Relaxed surfaces of Cu2CdGeTe4 (I-42m)

Miller indices refer to the conventional cell with roughly a = 6.2 Å, c = 12.2 Å. A slab's termination, or an adsorbate's site, needn't be the most stable one. Unless it was free, the lattice is the bulk crystal's, which may come from another functional.

A (001) slab with O added as an adsorbate (2 Cd, 4 Cu, 2 Ge, 1 O and 8 Te atoms), relaxed in r2SCAN+rVV10 with the first 9 atoms held:
17
Lattice="6.1509 0 0 0 6.1509 0 0 0 26.294" pbc="T T F"
Te 1.826 1.507 7.242
Cu 0 3.075 7.182
Te 4.325 4.643 7.242
Cd 0 0 8.837
Ge 3.075 3.075 8.945
Te 4.563 1.628 10.562
Te 1.588 4.523 10.562
Cu 3.075 0 11.851
Cu 0 3.075 11.943
Te 4.531 4.586 13.139
Te 1.526 1.47 13.255
O 4.91 5.76 14.786
Cd 3.125 3.009 15.044
Ge 0.298 0.411 15.299
Cu 3.607 0.327 16.266
Te 1.75 4.941 16.699
Te 5.213 2.11 16.839

A (001) slab with O added as an adsorbate (2 Cd, 4 Cu, 2 Ge, 1 O and 8 Te atoms), relaxed in r2SCAN+rVV10 with the first 9 atoms held:
17
Lattice="6.1509 0 0 0 6.1509 0 0 0 26.294" pbc="T T F"
Te 1.826 1.507 7.242
Cu 0 3.075 7.182
Te 4.325 4.643 7.242
Cd 0 0 8.837
Ge 3.075 3.075 8.945
Te 4.563 1.628 10.562
Te 1.588 4.523 10.562
Cu 3.075 0 11.851
Cu 0 3.075 11.943
Te 4.594 4.659 13.215
Te 1.581 1.494 13.303
Ge 0.015 6.088 14.716
Cd 3.363 2.892 15.142
O 0.719 4.601 15.407
Te 5.334 1.465 16.649
Cu 3.456 6.105 16.752
Te 1.83 4.369 17.049

A (001) slab with O added as an adsorbate (2 Cd, 4 Cu, 2 Ge, 1 O and 8 Te atoms), relaxed in r2SCAN+rVV10 with the first 9 atoms held:
17
Lattice="6.1509 0 0 0 6.1509 0 0 0 26.294" pbc="T T F"
Te 1.826 1.507 7.242
Cu 0 3.075 7.182
Te 4.325 4.643 7.242
Cd 0 0 8.837
Ge 3.075 3.075 8.945
Te 4.563 1.628 10.562
Te 1.588 4.523 10.562
Cu 3.075 0 11.851
Cu 0 3.075 11.943
Te 4.629 4.709 13.242
Te 1.557 1.482 13.253
Ge 0.017 0.04 14.776
Cd 3.133 3.098 15.099
Te 0.815 4.292 16.388
Te 5.048 1.527 16.7
Cu 2.896 5.256 16.939
O 4.339 6.114 17.553

A (001) slab with O2H added as an adsorbate (2 Cd, 4 Cu, 2 Ge, 1 H, 2 O and 8 Te atoms, net moment 1 μB), relaxed in r2SCAN+rVV10 with the first 9 atoms held:
19
Lattice="6.1509 0 0 0 6.1509 0 0 0 26.294" pbc="T T F"
Te 1.826 1.507 7.242
Cu 0 3.075 7.182
Te 4.325 4.643 7.242
Cd 0 0 8.837
Ge 3.075 3.075 8.945
Te 4.563 1.628 10.562
Te 1.588 4.523 10.562
Cu 3.075 0 11.851
Cu 0 3.075 11.943
Te 1.485 1.451 13.23
Te 4.67 4.704 13.242
Ge 6.138 0.035 14.849
Cd 3.028 3.11 14.953
Te 4.815 1.54 16.518
Te 1.222 4.621 16.532
Cu 3.377 5.757 17.098
O 3.928 4.592 18.421
O 3.225 3.386 18.663
H 2.718 3.601 19.461

A (001) slab (2 Cd, 4 Cu, 2 Ge and 8 Te atoms), relaxed in r2SCAN+rVV10 with the first 9 atoms held:
16
Lattice="6.1509 0 0 0 6.1509 0 0 0 26.294" pbc="T T F"
Te 1.826 1.507 7.242
Cu 0 3.075 7.182
Te 4.325 4.643 7.242
Cd 0 0 8.837
Ge 3.075 3.075 8.945
Te 4.563 1.628 10.562
Te 1.588 4.523 10.562
Cu 3.075 0 11.851
Cu 0 3.075 11.943
Te 1.488 1.45 13.236
Te 4.665 4.704 13.236
Ge 0.001 0.002 14.848
Cd 3.077 3.077 14.96
Cu 3.075 0.001 16.611
Te 4.904 1.567 16.553
Te 1.247 4.586 16.553
